Relaxed surfaces of AtCuAs31Al31 (R3m)

Miller indices refer to the conventional cell with roughly a = 16.1 Å, c = 19.7 Å. A slab's termination, or an adsorbate's site, needn't be the most stable one. Unless it was free, the lattice is the bulk crystal's, which may come from another functional.

A (11-20) slab (62 Al, 62 As, 2 At and 2 Cu atoms), relaxed in r2SCAN with the first 63 atoms held:
128
Lattice="11.3904 0 0 -0.0209 16.101 0 0 0 28.6388" pbc="T T F"
As 0.027 0.008 11.235
Al 1.474 2.035 11.301
Al 7.094 2.022 11.263
As -0.003 4.015 11.293
As 5.69 4.032 11.285
Al 1.416 6.016 11.301
Al 7.092 6.034 11.302
As 5.688 8.045 11.288
As 0.017 8.059 11.323
Al 1.463 10.085 11.256
Al 7.084 10.073 11.295
As -0.013 12.065 11.265
As 5.68 12.082 11.273
Al 1.406 14.066 11.257
Al 7.082 14.085 11.256
As 5.678 16.096 11.27
Al 9.775 0.001 13.021
Al 4.271 0.059 13.278
As 2.843 2.01 13.294
As 8.514 2.058 13.286
Al 4.244 3.985 13.285
Al 9.993 4.062 13.331
As 2.841 6.028 13.304
As 8.525 6.042 13.293
Al 4.256 8.041 13.297
Al 9.952 8.048 13.322
As 2.837 10.059 13.303
As 8.529 10.064 13.295
Al 4.274 12.057 13.281
Al 9.963 12.063 13.264
As 2.867 14.09 13.256
As 8.493 14.051 13.286
As 5.678 0.003 15.308
At 0.067 0.095 15.308
Al 7.085 2.013 15.308
Cu 1.739 2.463 15.308
As 5.675 4.026 15.308
As 11.384 4.022 15.308
Al 1.382 6.006 15.308
Al 7.102 6.031 15.308
As 5.683 8.048 15.308
As -0.002 8.051 15.308
Al 1.424 10.036 15.308
Al 7.103 10.06 15.308
As 11.354 12.031 15.308
As 5.681 12.075 15.308
Al 1.599 13.818 15.308
Al 7.07 14.105 15.308
Al 4.271 0.059 17.337
As 2.843 2.01 17.321
As 8.514 2.058 17.329
Al 4.244 3.985 17.331
Al 9.993 4.062 17.285
As 2.841 6.028 17.312
As 8.525 6.042 17.323
Al 4.256 8.041 17.319
Al 9.952 8.048 17.294
As 2.837 10.059 17.313
As 8.529 10.064 17.321
Al 4.274 12.057 17.335
As 8.493 14.051 17.33
Al 9.963 12.063 17.352
As 2.867 14.09 17.36
As 11.075 12.179 6.907
As 11.238 0.003 7.037
At 11.341 8 6.997
As 11.189 3.898 7.058
As 5.554 4.02 7.078
As 5.551 8.048 7.064
As 5.535 12.084 7.089
As 5.54 16.082 7.074
Al 1.035 1.932 7.746
Al 6.706 1.994 7.736
Al 6.691 6.043 7.744
Al 6.683 10.075 7.741
Al 0.925 14.045 7.672
Al 1.141 5.674 7.788
Al 6.719 14.077 7.755
Cu 1.244 10.869 7.9
Al 10.085 12.093 9.111
Al 4.332 3.997 9.214
Al 9.998 3.997 9.244
Al 4.308 8.111 9.194
Al 4.261 12.038 9.215
As 2.825 14.071 9.241
Al 4.28 16.067 9.196
Al 9.982 16.084 9.16
As 2.893 1.999 9.268
As 8.571 1.998 9.282
As 2.918 6.033 9.322
As 8.558 6.008 9.292
As 2.864 10.05 9.281
As 8.561 10.113 9.281
As 8.572 14.067 9.306
Al 9.844 8.065 9.447
Al 9.786 0.004 17.555
As 0.041 4.021 19.305
As 5.732 4.044 19.325
As 0.028 8.046 19.292
As 5.719 8.051 19.319
As 0.027 12.066 19.333
As 5.719 12.061 19.339
As 5.724 16.095 19.333
As 0.046 0.016 19.366
Al 1.52 2.04 19.386
Al 7.14 2.029 19.425
Al 1.462 6.034 19.38
Al 7.16 6.046 19.404
Al 1.457 10.048 19.391
Al 7.152 10.052 19.404
Al 1.433 14.081 19.411
Al 7.128 14.079 19.436
Al 3.872 0.024 20.869
Al 9.568 0.005 20.923
Al 3.868 4.021 20.867
Al 9.58 4.035 20.855
Al 3.856 8.044 20.862
Al 9.573 8.043 20.853
Al 3.842 12.069 20.868
Al 9.553 12.063 20.88
As 8.409 2.027 21.54
As 2.692 6.034 21.517
As 8.412 6.041 21.528
As 8.399 10.049 21.528
As 2.684 10.056 21.525
As 2.694 14.096 21.517
As 8.394 14.075 21.55
As 2.703 2.017 21.564

A (11-20) slab (62 Al, 62 As, 2 At and 2 Cu atoms), relaxed in r2SCAN with the first 64 atoms held:
128
Lattice="11.3904 0 0 -0.0209 16.101 0 0 0 28.9177" pbc="T T F"
As 5.678 0.003 11.323
At 0.067 0.095 11.323
Al 7.085 2.013 11.323
Cu 1.739 2.463 11.323
As 5.675 4.026 11.323
As 11.384 4.022 11.323
Al 1.382 6.006 11.323
Al 7.102 6.031 11.323
As 5.683 8.048 11.323
As -0.002 8.051 11.323
Al 1.424 10.036 11.323
Al 7.103 10.06 11.323
As 11.354 12.031 11.323
As 5.681 12.075 11.323
Al 1.599 13.818 11.323
Al 7.07 14.105 11.323
As 2.843 2.01 13.337
As 8.514 2.058 13.345
Al 4.244 3.985 13.346
Al 9.993 4.062 13.3
As 2.841 6.028 13.327
As 8.525 6.042 13.339
Al 4.256 8.041 13.335
Al 9.952 8.048 13.309
As 2.837 10.059 13.328
As 8.529 10.064 13.336
As 8.493 14.051 13.345
Al 4.271 0.059 13.353
Al 4.274 12.057 13.35
Al 9.963 12.063 13.368
As 2.867 14.09 13.375
Al 9.775 0.001 13.61
Al 1.474 2.035 15.33
As -0.003 4.015 15.339
As 5.69 4.032 15.346
Al 1.416 6.016 15.33
Al 7.092 6.034 15.329
As 5.688 8.045 15.344
As 0.017 8.059 15.308
Al 7.084 10.073 15.336
As 0.027 0.008 15.397
Al 7.094 2.022 15.368
Al 1.463 10.085 15.375
As -0.013 12.065 15.366
As 5.68 12.082 15.358
Al 1.406 14.066 15.374
Al 7.082 14.085 15.375
As 5.678 16.096 15.361
Al 9.765 8.051 17.095
Al 9.973 4.012 17.337
As 2.877 6.039 17.329
As 2.847 2.008 17.376
As 8.54 2.013 17.368
Al 4.284 4.006 17.354
As 8.504 6.001 17.359
Al 4.26 8.11 17.352
As 2.832 10.061 17.368
As 8.504 10.109 17.36
Al 4.234 12.036 17.358
Al 9.982 12.113 17.404
As 2.83 14.079 17.378
As 8.515 14.093 17.366
Al 4.246 16.091 17.37
Al 9.941 16.098 17.395
As 11.361 0.038 7.095
As 11.258 4.024 7.144
As 5.559 4.068 7.066
As 11.239 8.042 7.129
As 5.533 8.058 7.109
As 5.528 12.049 7.088
As 11.237 12.065 7.111
As 5.562 16.094 7.083
Al 6.68 2.051 7.749
Al 6.673 14.066 7.741
Al 1.024 6.032 7.803
Al 6.722 6.057 7.759
Al 1.012 10.046 7.785
Al 6.704 10.051 7.773
Al 0.993 14.072 7.789
Al 1.109 2.08 7.868
Al 9.776 0.01 8.896
Al 4.341 0.04 9.218
Al 4.324 4.02 9.21
Al 4.304 8.039 9.246
Al 4.318 12.053 9.229
Al 9.992 12.062 9.224
As 2.961 2.02 9.343
As 8.545 2.065 9.31
Al 10.04 4.071 9.281
As 2.886 6.032 9.341
As 8.556 6.048 9.328
Al 9.996 8.047 9.257
As 2.876 10.058 9.325
As 8.563 10.063 9.327
As 2.906 14.086 9.282
As 8.525 14.054 9.31
As 0.038 0 19.375
Al 7.158 2 19.442
As 0.017 4.003 19.354
As 5.726 4.006 19.357
Al 1.657 5.808 19.436
Al 7.082 6.049 19.424
As 5.691 8.073 19.356
Al 7.088 10.094 19.424
As 0.114 11.975 19.352
As 5.67 12.089 19.359
Al 1.403 14.05 19.442
Al 7.123 14.078 19.448
As 5.706 16.099 19.369
Al 1.476 1.992 19.456
At 0.042 8.17 19.452
Cu 2.044 10.382 19.621
Al 9.643 12.148 20.844
Al 3.89 4.001 20.933
Al 9.559 3.994 20.919
Al 3.792 12.001 20.937
Al 3.831 16.068 20.91
Al 9.544 16.091 20.909
Al 3.851 8.19 20.957
Al 9.168 8.068 21.121
As 2.666 14.075 21.547
As 2.712 2.003 21.59
As 8.394 2.002 21.578
As 8.263 5.937 21.608
As 2.756 6.051 21.56
As 8.304 10.212 21.58
As 8.384 14.086 21.567
As 2.77 10.074 21.897

A (01-12) slab (62 Al, 62 As, 2 At and 2 Cu atoms), relaxed in r2SCAN with the first 63 atoms held:
128
Lattice="11.3904 0 0 0 16.1158 0 0 0 28.615" pbc="T T F"
Al 4.223 2.023 11.245
As 11.343 8.058 11.241
Al 4.223 14.093 11.245
As 5.655 0 11.286
As 11.363 0 11.282
Al 9.972 1.977 11.322
As 5.67 4.023 11.292
As 11.367 4.015 11.275
Al 4.264 6.031 11.266
Al 9.952 6.014 11.272
As 5.671 8.058 11.284
Al 4.264 10.085 11.266
Al 9.952 10.102 11.272
As 5.67 12.093 11.292
As 11.367 12.101 11.275
Al 9.972 14.139 11.322
Al 1.588 8.058 13.027
Al 1.361 0 13.266
Al 7.081 0 13.291
As 2.82 2.004 13.288
As 8.504 2.015 13.302
Al 1.395 4.007 13.276
Al 7.071 4.006 13.294
As 2.856 6.006 13.299
As 8.483 6.036 13.261
Al 7.06 8.058 13.315
As 2.856 10.11 13.299
As 8.483 10.08 13.261
Al 1.395 12.109 13.276
Al 7.071 12.11 13.294
As 2.82 14.112 13.288
As 8.504 14.101 13.302
As 5.662 0 15.308
As 11.368 0 15.311
Al 4.235 2.011 15.301
Al 9.931 1.986 15.308
As 5.667 4.02 15.305
As 11.386 3.985 15.319
Al 9.744 5.771 15.311
As 5.647 8.058 15.314
Al 9.744 10.344 15.311
As 5.667 12.096 15.305
As 11.386 12.131 15.319
Al 4.235 14.104 15.301
Al 9.931 14.13 15.308
Al 4.24 6.028 15.37
At 0.036 8.058 15.406
Al 4.24 10.087 15.37
Al 1.403 0 17.296
Al 7.083 0 17.32
As 2.816 2.005 17.319
As 8.508 2.013 17.324
Al 7.063 4.013 17.333
Al 1.442 4.051 17.345
As 2.811 6.044 17.321
Al 7.054 8.058 17.323
As 2.811 10.071 17.321
Al 1.442 12.064 17.345
Al 7.063 12.103 17.333
As 2.816 14.111 17.319
As 8.508 14.103 17.324
As 8.483 6.036 17.369
As 8.483 10.079 17.369
At 10.939 0 6.419
As 0.126 8.058 7.035
As 5.811 0 7.072
As 5.853 4.032 7.071
As 0.188 4.085 7.074
As 5.838 8.058 7.074
As 0.188 12.031 7.074
As 5.853 12.084 7.071
Al 4.682 6.039 7.732
Al 10.347 6.072 7.741
Al 10.347 10.043 7.741
Al 4.682 10.076 7.732
Al 4.657 2.03 7.768
Al 10.199 2.314 7.8
Al 10.199 13.802 7.8
Al 4.657 14.085 7.768
Al 6.995 0 9.199
As 2.775 1.985 9.236
Al 7.033 4.047 9.223
Al 1.375 8.058 9.173
Al 7.055 8.058 9.214
Al 7.033 12.069 9.223
As 2.775 14.131 9.236
Al 1.437 4.006 9.253
As 8.491 6.044 9.283
As 2.804 6.056 9.263
As 2.804 10.06 9.263
As 8.491 10.072 9.283
Al 1.437 12.11 9.253
As 8.449 2.007 9.362
As 8.449 14.109 9.362
Cu 1.618 0 9.638
Cu 1.672 8.058 17.841
As 5.634 0 19.315
As 11.329 0 19.29
As 5.633 4.012 19.325
As 11.322 4.029 19.309
As 5.609 8.058 19.306
As 11.236 8.058 19.339
As 5.633 12.104 19.325
As 11.322 12.087 19.309
Al 4.205 2.008 19.397
Al 9.908 2.014 19.399
Al 4.188 6.017 19.357
Al 4.188 10.098 19.357
Al 4.205 14.108 19.397
Al 9.908 14.102 19.399
Al 9.906 6.045 19.468
Al 9.906 10.071 19.468
Al 1.779 8.058 20.721
Al 1.797 0 20.846
Al 1.812 4.049 20.843
Al 1.812 12.066 20.843
Al 7.506 0 20.857
Al 7.482 4.011 20.878
Al 7.466 8.058 20.862
Al 7.482 12.105 20.878
As 2.95 2.016 21.508
As 8.669 2.006 21.525
As 2.957 6.064 21.48
As 2.957 10.052 21.48
As 2.95 14.1 21.508
As 8.669 14.11 21.525
As 8.6 6.031 21.553
As 8.6 10.084 21.553
